Relaxed point defects in KBiO3 (R-3)

Each is one defect in a periodic cell, named by the atoms that it adds and removes. Nearby atoms may have rearranged, and its site needn't be the most stable one. Unless it was free, the lattice is the bulk crystal's, which may come from another functional.

Bi in place of one K atom (Bi13K11O36, charge +3, atomic moments summing to 0.9 μB), loosely relaxed in r2SCAN:
60
Lattice="-2.8467 -8.2176 6.0914 -8.54 1.6435 6.0914 -8.54 -1.6435 -6.0914" pbc="T T T"
O -10.256 -1.275 -4.002
Bi -8.537 -1.631 -2.844
O -9.715 -6.323 -1.764
O -12.647 -1.318 -1.778
O -6.926 -1.207 -1.458
O -8.949 -3.222 -1.433
O -9.702 -0.478 -1.447
K -5.46 -3.301 -0.571
K -11.491 -3.326 -0.525
K -11.377 -6.708 0.483
K -14.381 -1.685 0.493
K -2.683 -1.536 0.502
Bi -8.509 -1.668 0.605
O -10.255 -4.638 1.696
O -4.554 -4.539 1.734
O -7.505 -3.318 1.702
O -10.431 -1.692 1.72
O -5.054 -1.66 1.71
O -7.588 0.041 1.727
O -7.944 -6.684 1.816
O -13.011 -3.561 1.771
O -13.614 -6.646 1.918
O -15.954 -4.519 1.867
O -13.18 0.261 1.897
O -10.203 -8.556 2.078
O -16.544 -1.644 2.085
Bi -8.533 -4.97 2.859
Bi -2.824 -4.928 2.945
Bi -11.348 0.022 2.886
Bi -5.659 -0.019 2.879
Bi -14.203 -4.91 2.965
Bi -11.321 -3.366 3.024
Bi -5.61 -3.236 3.024
Bi -14.27 -8.186 3.273
Bi -8.487 -8.216 3.263
Bi -17.05 -3.32 3.282
O -6.803 -4.637 4.002
O -11.839 -1.634 4.063
O -3.466 -6.535 4.201
O -12.515 -4.599 4.226
O -9.584 -3.664 4.165
O -3.946 -3.649 4.228
O -6.269 -1.6 4.171
O -9.689 0.306 4.191
O -6.708 -8.598 4.294
O -14.802 -6.48 4.34
O -9.019 -6.479 4.301
O -15.263 -3.628 4.327
K -11.332 -6.473 5.559
K -5.718 -6.487 5.626
K -8.564 -1.674 5.592
K -17.082 -6.668 5.664
K -14.224 -4.904 6.533
K -8.479 -4.86 6.555
O -13.061 -6.888 7.796
O -10.798 -4.985 7.849
O -7.343 -6.852 7.924
O -10.167 -1.893 8.006
Bi -11.441 -6.543 9.135
O -9.65 -6.898 10.13

One interstitial K atom (Bi28K29O84, charge +1), relaxed in r2SCAN:
141
Lattice="2.8467 8.2176 12.1828 5.6933 -6.5741 12.1828 8.54 1.6435 -12.1828" pbc="T T T"
Bi 8.547 1.64 -9.216
K 8.507 1.652 -5.601
O 9.728 -0.316 -4.278
O 6.226 1.607 -4.292
O 9.645 3.623 -4.281
Bi 8.529 -1.644 -3.138
Bi 5.684 3.294 -3.137
Bi 11.387 3.268 -3.135
Bi 5.688 0.003 -2.967
Bi 8.542 4.926 -2.971
Bi 11.374 -0.018 -2.94
O 10.197 -1.355 -1.818
O 7.441 -0.335 -1.832
O 5.105 1.693 -1.833
O 10.792 1.679 -1.824
O 7.367 3.581 -1.836
O 10.294 4.581 -1.835
K 11.383 -3.283 -0.45
K 8.525 1.647 -0.458
K 11.393 6.552 -0.453
K 2.85 1.626 -0.449
K 8.545 -1.649 0.449
K 5.686 3.308 0.454
K 11.372 3.275 0.456
O 6.218 -1.628 1.703
O 12.487 -4.595 1.831
O 9.732 -3.575 1.817
O 11.953 -1.685 1.826
O 9.62 0.341 1.829
O 3.923 0.362 1.821
O 1.177 1.336 1.825
O 12.546 1.346 1.828
O 6.849 1.37 1.825
O 9.115 3.247 1.834
O 3.426 3.258 1.83
O 6.784 5.28 1.835
O 12.468 5.252 1.828
O 9.711 6.282 1.836
O 11.975 8.168 1.832
Bi 5.673 0.018 2.941
Bi 11.375 0 2.964
Bi 8.537 4.936 2.97
Bi 11.399 -3.287 3.138
Bi 8.525 1.644 3.134
Bi 2.84 1.663 3.139
Bi 11.395 6.567 3.137
O 7.423 -3.548 4.16
O 5.061 -1.644 4.167
O 10.2 -4.614 4.277
O 13.136 -3.645 4.28
O 10.85 -1.603 4.287
O 1.658 0.345 4.29
O 7.345 0.267 4.253
O 13.045 0.308 4.277
O 4.591 1.296 4.277
O 10.258 1.271 4.288
O 2.276 3.347 4.279
O 7.962 3.33 4.281
O 13.666 3.336 4.278
O 10.214 5.241 4.283
O 4.503 5.282 4.291
O 7.435 6.241 4.281
O 13.179 6.233 4.256
O 10.856 8.255 4.292
K 2.742 -1.572 5.611
K 8.652 -1.586 5.612
K 14.229 -1.644 5.613
K 5.687 3.334 5.605
K 11.354 3.267 5.602
K 8.577 8.212 5.601
K 5.694 -3.286 6.09
K 8.642 -5.006 6.57
K 11.419 0.027 6.578
K 5.705 0.12 6.568
K 2.855 4.888 6.578
K 8.544 4.93 6.569
K 14.123 4.872 6.571
O 9.593 -2.949 7.928
O 12.557 -1.952 7.898
O 3.454 -0.087 7.932
O 9.107 -0.05 7.905
O 14.812 -0.043 7.9
O 6.817 2.012 7.898
O 12.516 2.019 7.892
O 4.037 2.937 7.893
O 9.728 2.977 7.904
O 15.429 3.019 7.928
O 6.265 4.871 7.905
O 11.924 4.89 7.896
O 3.951 6.923 7.905
O 9.638 6.931 7.903
O 6.884 7.872 7.893
O 6.326 -4.93 8.014
O 3.964 -3.025 8.021
O 6.796 -1.928 8.02
Bi 8.552 1.648 9.045
Bi 14.248 1.643 9.047
Bi 5.702 6.555 9.045
Bi 8.543 -1.626 9.243
Bi 5.694 3.273 9.218
Bi 11.398 3.287 9.217
Bi 5.698 -3.296 9.266
O 13.657 0.041 10.347
O 10.304 -1.966 10.356
O 7.967 0.058 10.365
O 4.52 1.927 10.355
O 10.227 1.94 10.354
O 15.924 1.917 10.356
O 7.44 2.927 10.358
O 13.153 2.946 10.352
O 5.114 4.96 10.354
O 10.821 4.971 10.356
O 7.365 6.881 10.358
O 4.616 7.854 10.362
O 5.169 -4.946 10.478
O 7.395 -2.932 10.473
O 4.535 -2.013 10.479
K 8.539 4.924 11.627
K 5.698 0.004 11.733
K 11.401 0.01 11.728
K 8.532 1.637 12.634
K 14.249 1.641 12.638
K 5.692 6.589 12.633
K 5.694 -3.284 12.739
O 9.699 3.655 13.886
O 6.838 4.574 13.892
O 6.793 -1.285 14.008
O 9.713 -0.283 14.012
O 6.265 1.584 14
O 11.983 1.609 14.006
Bi 8.539 -1.629 15.149
Bi 5.69 3.268 15.124
Bi 11.401 3.306 15.121
Bi 8.536 4.94 15.099
Bi 5.681 -0.006 15.32
Bi 11.386 0.02 15.318
O 7.438 3.571 16.345
O 10.778 1.733 16.432
O 7.415 -0.369 16.469
K 8.529 1.522 17.798
Bi 8.561 1.625 21.424

One K vacancy (Bi28K27O84, charge -1), loosely relaxed in r2SCAN:
139
Lattice="2.8467 8.2176 12.1828 5.6933 -6.5741 12.1828 8.54 1.6435 -12.1828" pbc="T T T"
Bi 8.541 1.645 -9.243
O 9.689 -0.28 -4.204
O 6.3 1.605 -4.205
O 9.628 3.604 -4.205
Bi 8.537 -1.63 -3.083
Bi 5.708 3.28 -3.086
Bi 11.375 3.28 -3.085
Bi 5.701 0.011 -2.92
Bi 11.369 0.001 -2.92
Bi 8.544 4.918 -2.922
O 10.211 -1.346 -1.763
O 7.427 -0.366 -1.752
O 5.121 1.688 -1.764
O 10.835 1.685 -1.752
O 7.359 3.611 -1.752
O 10.29 4.589 -1.766
K 11.393 -3.312 -0.476
K 2.823 1.655 -0.478
K 11.405 6.596 -0.478
K 8.538 1.644 -0.448
K 8.542 -1.632 0.496
K 5.703 3.277 0.497
K 11.373 3.282 0.497
O 12.481 -4.6 1.781
O 9.688 -3.606 1.801
O 11.933 -1.693 1.8
O 3.953 0.371 1.798
O 1.163 1.352 1.778
O 3.419 3.277 1.802
O 6.799 5.275 1.849
O 12.515 5.266 1.8
O 9.73 6.251 1.796
O 11.975 8.182 1.776
O 6.262 -1.68 1.852
O 9.634 0.347 1.856
O 6.869 1.339 1.852
O 12.556 1.331 1.853
O 9.107 3.24 1.853
Bi 5.672 0.008 2.981
Bi 11.388 -0.023 2.984
Bi 8.556 4.945 2.981
Bi 11.367 -3.31 3.092
Bi 2.838 1.673 3.089
Bi 11.415 6.571 3.087
Bi 8.537 1.643 3.166
O 13.08 -3.684 4.231
O 1.658 0.377 4.229
O 13.157 6.223 4.249
O 10.888 8.24 4.23
O 10.194 -4.644 4.253
O 7.426 -3.611 4.281
O 5.016 -1.591 4.27
O 10.792 -1.631 4.258
O 13.101 0.213 4.272
O 7.348 0.299 4.3
O 4.582 1.335 4.253
O 10.296 1.284 4.3
O 7.97 3.346 4.299
O 13.642 3.308 4.278
O 2.265 3.355 4.251
O 4.546 5.235 4.28
O 10.249 5.231 4.252
O 7.499 6.312 4.269
K 14.267 -1.971 5.71
K 8.555 -1.641 5.653
K 2.537 -1.511 5.713
K 5.689 3.271 5.652
K 11.369 3.299 5.651
K 8.812 8.417 5.712
K 5.643 -0.031 6.549
K 8.569 -4.948 6.559
K 11.439 -0.028 6.552
K 2.816 4.912 6.555
K 8.529 4.991 6.55
K 14.226 4.967 6.554
O 6.276 -4.964 7.907
O 9.644 -2.954 7.948
O 3.929 -2.931 7.927
O 6.867 -1.934 7.917
O 14.801 -0.058 7.927
O 9.146 -0.043 7.927
O 6.772 1.961 7.929
O 12.473 1.988 7.917
O 4.005 2.986 7.943
O 9.693 3.01 7.927
O 15.395 2.994 7.909
O 6.271 4.881 7.918
O 11.967 4.9 7.942
O 3.942 6.912 7.909
O 6.881 7.92 7.928
O 12.537 -1.907 7.985
O 3.467 -0.044 7.991
O 9.613 6.876 7.99
Bi 5.684 -3.276 9.052
Bi 8.536 1.642 9.055
Bi 14.229 1.638 9.05
Bi 5.699 6.578 9.053
Bi 8.542 -1.643 9.233
Bi 5.688 3.286 9.232
Bi 11.382 3.291 9.23
O 5.118 -4.887 10.356
O 7.35 -2.974 10.37
O 4.587 -2.001 10.384
O 10.274 -1.997 10.395
O 7.96 0.046 10.372
O 13.67 0.048 10.38
O 10.211 1.942 10.368
O 4.519 1.965 10.399
O 15.906 1.951 10.355
O 7.445 2.948 10.367
O 13.131 2.93 10.365
O 5.13 4.982 10.369
O 10.824 4.964 10.397
O 7.355 6.885 10.381
O 4.592 7.879 10.355
K 5.682 0.001 11.726
K 11.389 -0.009 11.722
K 8.544 4.94 11.726
K 5.67 -3.27 12.648
K 14.229 1.618 12.646
K 5.717 6.586 12.646
K 8.539 1.643 12.665
O 6.8 -1.296 14.007
O 9.732 -0.287 14.016
O 6.27 1.576 14.017
O 11.95 1.606 14.003
O 9.615 3.642 14.017
O 6.864 4.621 14.006
Bi 5.707 3.263 15.15
Bi 11.359 3.288 15.149
Bi 8.554 -1.618 15.151
Bi 5.697 -0.028 15.338
Bi 11.41 0.016 15.336
Bi 8.513 4.94 15.338
O 7.467 -0.313 16.457
O 10.769 1.694 16.454
O 7.379 3.553 16.457
K 8.54 1.645 17.836
Bi 8.538 1.647 21.395
